Relaxed structures: amorphous Si19Sb15Te66

A learned potential made each cell by melting and quenching, and DFT then relaxed it at 0 K.

A cell of the glass, with its volume free (Sb14Si19Te65), relaxed in r2SCAN+rVV10:
98
Lattice="15.1127 0 0 0 15.1127 0 0 0 15.1127" pbc="T T T"
Te 11.581 5.375 0.038
Te 6.616 9.945 0.111
Te 3.913 13.201 0.101
Te 8.21 13.441 0.659
Sb 1.864 0.006 0.93
Si 10.215 15.04 0.888
Te 14.574 13.637 0.971
Te 9.114 2.2 1.269
Sb 13.392 9.729 1.262
Te 7.331 5.529 1.627
Te 1.673 9.952 1.673
Te 13.363 2.214 1.81
Si 11.199 3.52 1.787
Te 10.63 8.896 1.942
Si 11.848 6.731 2.249
Sb 2.956 7.028 2.431
Te 14.191 7.453 2.74
Te 1.239 3.607 2.847
Te 3.941 4.324 2.807
Te 11.492 14.221 2.852
Te 5.705 1.028 2.975
Si 7.129 14.013 2.976
Sb 2.684 12.351 3.298
Te 5.115 8.53 3.515
Te 14.768 12.584 3.512
Te 5.75 12.046 3.673
Te 10.925 4.995 3.823
Sb 6.486 6.121 4.264
Te 2.974 0.066 4.565
Sb 9.208 14.292 4.652
Te 9.07 11.478 4.821
Te 8.679 7.746 5.237
Si 0.586 3.339 5.298
Te 8.252 3.26 5.406
Te 1.238 7.024 5.6
Te 14.07 1.48 5.665
Sb 5.786 1.737 5.782
Te 1.937 11.29 5.859
Te 12.201 9.221 5.968
Te 0.604 14.233 5.979
Te 14.264 5.257 6.08
Si 10.824 11.27 6.598
Sb 3.827 8.971 6.677
Sb 4.563 12.878 6.706
Te 11.98 13.557 6.707
Te 2.566 3.234 6.878
Te 6.916 14.643 7.021
Si 2.582 5.719 7.299
Te 4.989 6.371 7.389
Si 9.218 6.684 7.442
Si 9.018 4.264 7.625
Te 5.962 10.549 7.6
Te 11.315 3.1 7.956
Te 11.62 7.429 7.984
Te 1.396 14.763 8.888
Te 9.954 11.071 8.997
Te 2.115 9.196 9.101
Si 11.08 13.315 9.055
Te 7.786 7.79 9.239
Si 1.913 6.728 9.327
Te 3.537 13.115 9.42
Te 7.435 3.738 9.503
Te 14.856 12.288 9.477
Te 9.373 15.099 9.821
Si 11.11 1.857 10.136
Te 3.899 1.997 10.237
Te 14.676 6.384 10.16
Te 0.088 3.692 10.313
Te 13.389 0.799 10.49
Si 12.885 13.463 10.498
Si 8.205 5.832 10.765
Te 13.219 10.1 10.773
Te 10.731 5.788 11.035
Te 3.489 5.975 11.162
Si 2.443 3.717 11.327
Te 4.997 9.247 11.744
Te 6.439 12.601 11.746
Te 10.602 3.269 12.18
Sb 0.271 9.021 12.333
Te 9.399 9.54 12.532
Sb 4.626 0.566 12.604
Sb 8.677 14.08 12.637
Si 7.106 10.366 12.696
Te 12.278 12.335 12.654
Te 7.295 1.401 12.884
Te 1.22 11.631 12.91
Te 7.008 5.693 12.967
Te 0.693 1 13.56
Si 2.108 3.176 13.567
Te 11.584 0.074 13.861
Te 13.063 8.423 13.929
Si 4.354 9.255 14.183
Sb 13.713 3.19 14.289
Te 0.725 5.06 14.501
Te 4.291 2.591 14.637
Sb 8.394 7.49 14.737
Si 2.766 10.95 14.742
Te 3.831 6.911 14.862

A cell of the glass, with its volume free (Sb16Si19Te67), relaxed in r2SCAN+rVV10:
102
Lattice="15.2597 0 0 0 15.2597 0 0 0 15.2597" pbc="T T T"
Si 14.484 11.691 0.133
Te 2.023 9 0.541
Te 5.083 15.151 0.648
Te 1.588 2.161 0.723
Si 12.145 5.983 0.722
Te 5.967 7.49 0.87
Si 3.007 4.242 1.018
Te 12.978 8.35 1.25
Te 9.717 6.088 1.424
Te 9.309 14.775 1.451
Te 13.405 4.159 1.969
Si 11.739 2.266 2.073
Te 1.613 6.013 2.294
Sb 7.017 1.129 2.409
Te 4.96 3.723 2.401
Te 13.266 0.303 2.529
Te 7.303 11.569 2.461
Te 3.118 12.893 2.528
Te 14.619 11.57 2.662
Sb 1.909 10.349 3.053
Sb 7.244 8.352 3.307
Si 5.293 12.565 3.716
Si 9.821 5.214 3.817
Te 9.954 2.629 3.909
Te 11.475 12.188 3.868
Te 1.272 3.852 4.067
Sb 11.584 9.016 4.407
Te 4.689 8.724 4.537
Te 7.436 5.674 4.598
Te 6.124 14.778 4.641
Te 0.214 7.97 4.839
Sb 8.924 12.125 4.899
Sb 12.206 15.149 5.094
Te 11.535 6.177 5.332
Si 4.884 11.06 5.485
Te 2.514 0.789 5.587
Te 9.215 9.495 5.877
Te 14.563 13.744 5.864
Te 13.589 2.302 6.127
Te 2.965 5.014 6.243
Sb 0.164 5.46 6.151
Te 13.626 9.372 6.371
Te 2.604 11.683 6.442
Si 0.221 0.767 6.691
Te 6.306 2.393 6.654
Te 6.543 11.465 7.275
Te 9.622 3.524 7.848
Te 9.093 14.593 7.823
Sb 3.49 1.89 8.01
Sb 7.211 5.149 8.105
Te 4.436 6.811 8.186
Te 11.382 11.602 8.365
Te 13.303 6.448 8.555
Si 2.917 10.617 8.74
Sb 14.023 12.609 8.652
Te 5.091 14.812 8.715
Te 8.604 7.551 8.917
Sb 7.508 1.403 9.028
Te 1.134 8.763 8.964
Te 0.852 0.995 9.089
Sb 5.409 9.778 9.31
Si 10.767 13.785 9.496
Te 12.955 15.068 9.497
Te 13.302 4.059 9.979
Si 10.786 4.226 9.97
Si 2.805 7.187 10.069
Te 1.728 4.884 10.408
Si 10.134 6.453 10.492
Te 2.175 12.199 10.548
Te 12.125 7.984 10.629
Te 6.184 4.195 10.766
Te 6.631 11.749 10.946
Sb 4.564 13.628 11.272
Te 10.02 2.56 11.713
Te 13.979 11.449 11.673
Te 3.625 8.692 11.938
Te 10.272 13.794 12.011
Sb 0.051 14.433 12.216
Te 2.468 0.854 12.26
Te 10.096 9.833 12.261
Si 8.088 4.052 12.432
Te 6.321 7.796 12.352
Te 7.091 15.253 12.535
Te 14.924 8.606 12.715
Si 11.698 11.8 12.689
Si 1.465 4.591 12.889
Te 9.169 6.332 12.877
Te 13.892 1.53 13.148
Te 12.312 5.364 13.519
Si 0.945 2.386 13.552
Sb 5.289 1.84 13.765
Te 3.601 5.267 14.016
Te 15.026 6.05 14.111
Si 6.512 9.289 14.449
Te 4.906 11.267 14.578
Te 1.004 13.323 14.663
Te 7.189 3.694 14.758
Te 8.917 10.118 14.817
Sb 7.068 13.242 14.759
Si 14.879 9.391 15.107
Te 12.033 12.344 15.144
Te 10.496 1.533 15.25

A cell of the glass, with its volume free (Sb14Si19Te65), relaxed in r2SCAN+rVV10:
98
Lattice="15.1239 0 0 0 15.1239 0 0 0 15.1239" pbc="T T T"
Sb 5.389 0.194 0.068
Te 1.905 2.065 0.137
Te 5.196 7.962 0.302
Te 0.492 8.701 0.289
Te 8.05 14.549 0.625
Sb 6.542 4.202 0.81
Te 12.605 5.257 0.833
Te 11.673 9.046 1.166
Te 5 12.118 1.462
Te 9.11 3.321 1.577
Te 12.123 1.487 1.749
Sb 14.102 14.468 1.74
Te 1.031 11.975 1.901
Te 1.715 5.475 2.008
Si 0.751 3.142 2.079
Sb 13.861 7.435 2.148
Si 13.57 3.446 2.25
Te 8.501 7.294 2.334
Si 7.959 1.224 2.37
Te 5.542 1.935 2.645
Si 6.124 8.158 2.692
Te 12.077 12.766 2.692
Te 3.027 9.329 3.086
Te 2.449 13.772 3.495
Te 8.748 11.36 3.591
Sb 5.919 10.61 3.668
Si 0.257 14.925 3.995
Te 5.128 6.304 4.189
Te 0.036 10.371 4.259
Te 9.223 0.462 4.404
Te 1.279 2.133 4.361
Te 13.758 4.153 4.709
Te 11.457 5.733 4.667
Si 13.221 11.955 4.762
Si 3.438 7.957 5.091
Si 8.351 13.307 5.129
Te 7.99 4.027 5.57
Te 5.864 13.344 5.649
Te 8.49 8.031 5.71
Te 11.851 10.04 5.696
Te 1.407 6.808 6.022
Te 5.206 0.97 6.127
Te 14.015 14.044 6.051
Si 10.367 4.267 6.425
Te 4.032 4.052 6.593
Te 11.516 2.076 6.745
Sb 0.211 9.155 6.939
Te 4.687 9.203 6.927
Sb 6.852 6.104 7.085
Te 9.902 13.383 7.222
Si 10.461 10.954 7.604
Te 1.126 1.148 7.726
Sb 1.738 13.448 7.713
Te 8.275 9.742 7.944
Te 12.128 7.189 7.969
Te 8.95 1.868 8.297
Te 2.496 10.191 8.295
Si 4.96 0.825 8.626
Si 10.563 5.251 8.576
Si 3.158 4.157 8.919
Te 4.497 13.458 9.022
Si 2.995 1.871 9.238
Te 0.71 4.775 9.231
Te 8.334 5.761 9.561
Te 11.85 10.919 9.792
Te 11.946 14.817 10.035
Te 6.498 1.968 10.176
Si 12.409 8.415 10.157
Te 0.38 13.033 10.208
Si 10.506 1.831 10.262
Te 11.922 3.942 10.294
Sb 14.826 0.726 10.682
Te 14.92 8.743 10.676
Te 8.439 11.23 10.73
Te 4.615 4.961 10.833
Te 5.905 10.023 10.881
Si 0.897 6.445 11.136
Te 3.238 7.38 11.323
Sb 8.388 8.492 11.612
Te 2.498 1.38 11.677
Sb 3.249 13.608 11.685
Te 11.299 7.408 12.162
Te 9.504 1.347 12.555
Si 11.596 15.072 12.57
Te 5.965 13.629 12.72
Te 15.001 5.274 13.135
Te 2.671 10.757 13.214
Te 13.784 0.929 13.349
Te 8.111 5.67 13.597
Te 5.872 2.592 13.725
Te 13.654 12.173 13.682
Te 11.008 13.004 13.87
Sb 13.204 9.336 13.972
Sb 5.575 10.944 14.003
Te 8.673 9.787 14.201
Sb 2.355 4.748 14.402
Te 1.861 13.094 14.431
Si 7.719 7.604 15.078

A cell of the glass, with its volume free (Sb16Si19Te67), relaxed in r2SCAN+rVV10:
102
Lattice="15.4329 0 0 0 15.4329 0 0 0 15.4329" pbc="T T T"
Te 0.564 3.346 0.169
Si 8.204 14.852 0.171
Te 14.634 15.039 0.271
Te 13.79 6.792 0.388
Te 2.174 11.874 0.64
Sb 7.739 3.093 0.722
Te 9.374 6.431 0.841
Te 13.417 11.203 1.274
Te 11.899 3.337 1.423
Si 14.127 4.508 1.407
Sb 8.133 10.703 1.354
Si 0.344 1.32 1.688
Si 2.569 6.881 1.783
Sb 15.428 13.053 2.095
Te 4.339 8.571 2.479
Si 8.453 14.569 2.499
Te 2.47 0.373 2.679
Te 9.93 12.557 2.877
Te 0.588 7.91 3.003
Te 5.604 11.744 2.952
Te 3.128 4.862 3.215
Te 6.002 2.612 3.341
Sb 5.872 5.541 3.272
Te 9.822 1.093 3.384
Te 14.287 1.876 3.716
Te 12.021 7.033 3.702
Te 8.22 8.618 3.664
Te 6.211 14.349 3.708
Te 14.878 4.638 3.838
Si 2.594 8.975 4.347
Si 8.119 2.426 4.717
Sb 10.816 9.311 4.703
Te 1.985 11.312 4.73
Te 8.936 4.84 4.947
Te 12.564 14.172 5.091
Sb 1.802 1.552 5.232
Sb 6.545 10.362 5.328
Te 13.628 10.459 5.966
Te 6.548 5.759 6.067
Sb 8.199 12.711 6.066
Sb 12.086 5.603 6.299
Te 3.431 7.696 6.387
Te 4.288 0.837 6.526
Te 1.003 14.716 6.672
Te 7.573 1.037 6.759
Te 4.26 12.096 6.811
Si 12.264 12.402 6.883
Si 14.007 15.18 6.971
Te 14.549 6.768 7.217
Te 10.639 7.906 7.285
Te 13.337 2.168 7.473
Te 10.139 0.283 7.563
Si 13.079 8.717 7.754
Te 10.107 11.405 7.75
Te 2.004 3.984 7.911
Te 0.963 10.535 8.051
Te 6.532 13.12 8.307
Sb 3.641 9.738 8.395
Si 3.605 2.144 8.586
Te 13.299 13.622 8.832
Te 7.126 9.697 9.327
Te 5.877 2.86 9.359
Sb 15.122 3.285 9.397
Te 9.179 3.875 9.357
Te 11.604 5.159 9.519
Si 9.909 1.464 9.818
Sb 7.654 7.012 9.994
Te 13.165 9.433 10.173
Si 0.287 9.473 10.201
Te 0.296 0.763 10.532
Si 2.761 1.204 10.575
Te 1.556 7.312 10.552
Te 4.145 14.55 10.904
Te 8.386 0.089 11.328
Te 11.984 1.453 11.259
Te 5.303 6.507 11.511
Te 7.815 11.389 11.506
Te 9.631 7.659 11.927
Sb 5.611 3.69 12.04
Si 0.898 10.654 12.093
Te 3.426 10.776 12.179
Te 0.26 13.079 12.263
Te 2.899 3.007 12.352
Te 11.705 12.884 12.373
Si 10.605 15.146 12.503
Si 2.767 13.209 12.559
Sb 0.5 6.872 13.192
Si 8.507 9.603 13.164
Te 9.197 3.585 13.529
Te 12.658 5.632 13.563
Te 15.108 9.465 13.918
Sb 7.603 6.247 14.04
Te 6.501 9.006 14.59
Te 7.52 12.701 14.573
Te 2.941 6.916 14.698
Te 10.44 9.799 14.91
Te 3.361 14.019 14.875
Te 10.489 0.38 14.983
Te 6.33 0.939 15.01
Si 10.806 4.773 15.05
Sb 11.304 12.546 15.211
Te 5.535 4.725 15.429

A cell of the glass, with its volume free (Sb14Si19Te65), relaxed in r2SCAN+rVV10:
98
Lattice="15.167 0 0 0 15.167 0 0 0 15.167" pbc="T T T"
Te 11.225 4.015 0.036
Te 1.258 0.391 0.365
Te 9.446 7.808 0.354
Si 5.139 9.538 0.567
Sb 6.605 14.852 0.613
Te 7.577 3.518 0.764
Te 12.018 11.006 0.806
Te 13.542 2.875 0.962
Te 10.059 0.186 1.23
Si 11.684 8.497 1.193
Sb 1.73 11.685 1.394
Si 9.795 2.705 1.628
Si 5.251 11.632 1.594
Te 0.047 6.197 1.794
Te 5.706 7.42 1.914
Te 7.62 12.481 1.908
Te 3.67 3.863 2.169
Te 14.817 10.332 2.778
Te 13.861 14.468 2.836
Te 5.934 0.381 3.245
Si 11.377 14.585 3.286
Sb 6.269 3.197 3.362
Te 3.624 11.765 3.517
Sb 2.798 1.536 3.591
Te 11.823 7.898 3.633
Te 2.585 6.122 3.879
Te 10.392 3.288 4.024
Si 14.183 7.036 3.965
Te 8.177 9.825 3.987
Te 10.875 12.253 4.027
Si 6.335 8.133 4.249
Te 0.352 2.801 4.261
Te 0.772 8.74 4.758
Si 14.592 0.548 4.927
Si 10.869 0.974 4.963
Te 7.149 6.002 5.361
Sb 6.99 11.892 5.576
Te 1.41 14.305 5.712
Te 4.306 2.487 5.844
Te 14.014 5.398 5.846
Te 4.416 8.82 5.838
Te 8.762 0.272 6.106
Sb 2.777 4.821 6.469
Te 12.749 0.885 6.646
Sb 9.617 12.731 6.618
Te 13.806 11.747 6.805
Te 12.438 7.556 7.082
Sb 5.218 6.304 7.438
Te 6.173 10.15 7.633
Te 5.578 14.451 7.686
Si 0.449 13.188 7.772
Te 10.441 3.802 8.215
Te 1.472 7.626 8.16
Te 10.689 9.713 8.286
Te 2.4 11.805 8.621
Te 6.384 3.618 8.671
Si 12.603 11.159 8.944
Te 14.366 4.103 9.031
Si 3.717 13.84 9.3
Te 2.284 0.773 9.382
Te 8.084 7.204 9.42
Si 8.56 4.788 9.537
Sb 13.897 6.985 9.473
Te 8.18 11.861 9.479
Te 14.92 14.821 9.592
Si 6.919 14.05 9.816
Te 8.591 0.773 9.976
Te 11.811 13.341 9.999
Si 12.122 4.001 10.15
Si 2.43 7.021 10.35
Te 2.905 4.443 10.402
Te 14.218 9.924 10.464
Te 4.412 8.475 10.649
Si 5.438 4.355 10.948
Te 11.76 6.225 11.292
Si 9.926 12.26 11.314
Te 5.059 13.527 11.427
Te 11.927 1.971 11.568
Sb 6.339 6.702 11.857
Te 8.837 4.483 12.059
Te 10.397 9.873 12.087
Te 14.837 1.958 12.226
Te 0.707 7.066 12.205
Te 5.389 2.369 12.5
Sb 8.182 1.741 12.603
Te 2.327 0.694 12.965
Te 14.521 12.553 13.088
Sb 2.079 4.726 13.211
Te 8.893 13.443 13.2
Sb 13.141 10.129 13.403
Te 6.432 9.847 13.581
Te 4.295 6.101 14.082
Te 12.641 14.241 14.285
Si 14.199 1.068 14.515
Sb 9.03 10.59 14.639
Te 4.373 13.236 15.022
Te 13.349 7.101 15.059
Te 2.693 9.37 15.128

A cell of the glass, with its volume free (Sb16Si19Te67), relaxed in r2SCAN+rVV10:
102
Lattice="15.4619 0 0 0 15.4619 0 0 0 15.4619" pbc="T T T"
Te 4.85 11.131 0.182
Sb 4.806 14.685 0.258
Te 10.661 12.434 0.421
Te 0.876 0.266 0.535
Te 4.811 5.671 0.969
Si 5.519 3.304 1.58
Te 9.807 7.349 1.65
Sb 2.452 13.64 1.603
Te 8.038 3.035 1.663
Te 13.79 6.883 1.676
Te 2.414 8.526 1.684
Si 8.387 12.16 1.658
Sb 12.118 10.329 1.76
Te 0.371 5.061 1.857
Te 14.662 11.569 2.016
Sb 11.56 5.294 2.25
Te 11.838 1.876 2.391
Sb 5.324 9.181 2.391
Te 8.202 14.555 2.425
Te 12.991 14.797 2.4
Si 1.875 6.598 3.193
Si 3.991 5.599 3.389
Te 8.165 10.449 3.415
Te 3.706 15.06 3.766
Te 0.411 1.967 3.898
Te 4.453 3.168 3.881
Te 3.815 10.83 4.14
Si 14.402 0.012 4.402
Te 11.521 12.313 4.412
Si 14.033 11.855 4.454
Te 5.552 7.051 4.808
Si 11.576 2.296 4.891
Sb 5.442 13.081 4.863
Te 12.746 4.579 5.154
Te 9.091 2.51 5.311
Sb 11.38 9.608 5.336
Te 0.226 13.525 5.363
Te 0.927 7.093 5.496
Te 14.171 9.821 5.911
Te 12.777 0.555 6.278
Te 2.335 4.876 6.453
Te 9.351 6.55 6.464
Sb 0.31 2.854 6.602
Sb 4.363 9.075 6.551
Te 6.108 0.517 6.84
Te 7.152 9.742 6.893
Te 9.386 14.203 7.143
Si 11.345 5.172 7.225
Te 3.893 12.532 7.213
Te 2.013 0.928 7.728
Sb 4.377 2.64 7.783
Te 10.482 10.404 7.862
Sb 8.831 1.595 8.02
Si 10.322 7.958 8.354
Te 7.208 4.234 8.642
Te 12.608 6.907 8.574
Te 11.339 3.111 8.662
Sb 5.28 14.278 8.945
Te 4.954 7.13 9.206
Si 6.912 8.801 9.246
Te 7.937 13.332 9.294
Te 13.547 13.547 9.571
Te 1.691 9.627 9.881
Te 1.521 6.515 9.994
Te 2.15 12.523 10.139
Te 14.882 3.311 10.292
Te 8.918 7.802 10.428
Te 12.073 0.104 10.642
Te 4.075 2.52 10.554
Si 3.966 8.923 10.729
Te 5.9 10.56 10.785
Si 6.414 3.428 10.869
Si 14.119 1.283 11.655
Te 7.764 1.416 11.652
Te 10.787 11.658 11.679
Te 0.904 0.13 11.844
Te 10.741 4.436 11.772
Sb 13.606 11.844 11.894
Si 1.868 6.67 12.442
Si 15.003 4.185 12.643
Sb 3.484 12.079 12.564
Te 6.265 5.232 12.685
Te 13.623 6.347 12.67
Si 9.488 2.662 12.982
Te 4.145 14.766 12.959
Te 3.85 8.084 13.116
Te 1.883 4.399 13.53
Te 7.891 13.342 13.537
Te 0.134 8.036 13.625
Te 13.744 2.402 13.93
Te 13.354 13.819 13.895
Si 10.499 10.689 13.958
Si 0.355 14.322 13.964
Te 1.196 11.948 14.206
Te 8.318 9.452 14.31
Te 10.545 0.879 14.389
Sb 8.314 4.398 14.503
Te 12.561 9.415 14.52
Te 10.772 5.928 14.593
Si 7.254 11.579 15.171
Sb 7.844 0.225 15.276
Te 4.223 1.995 15.343
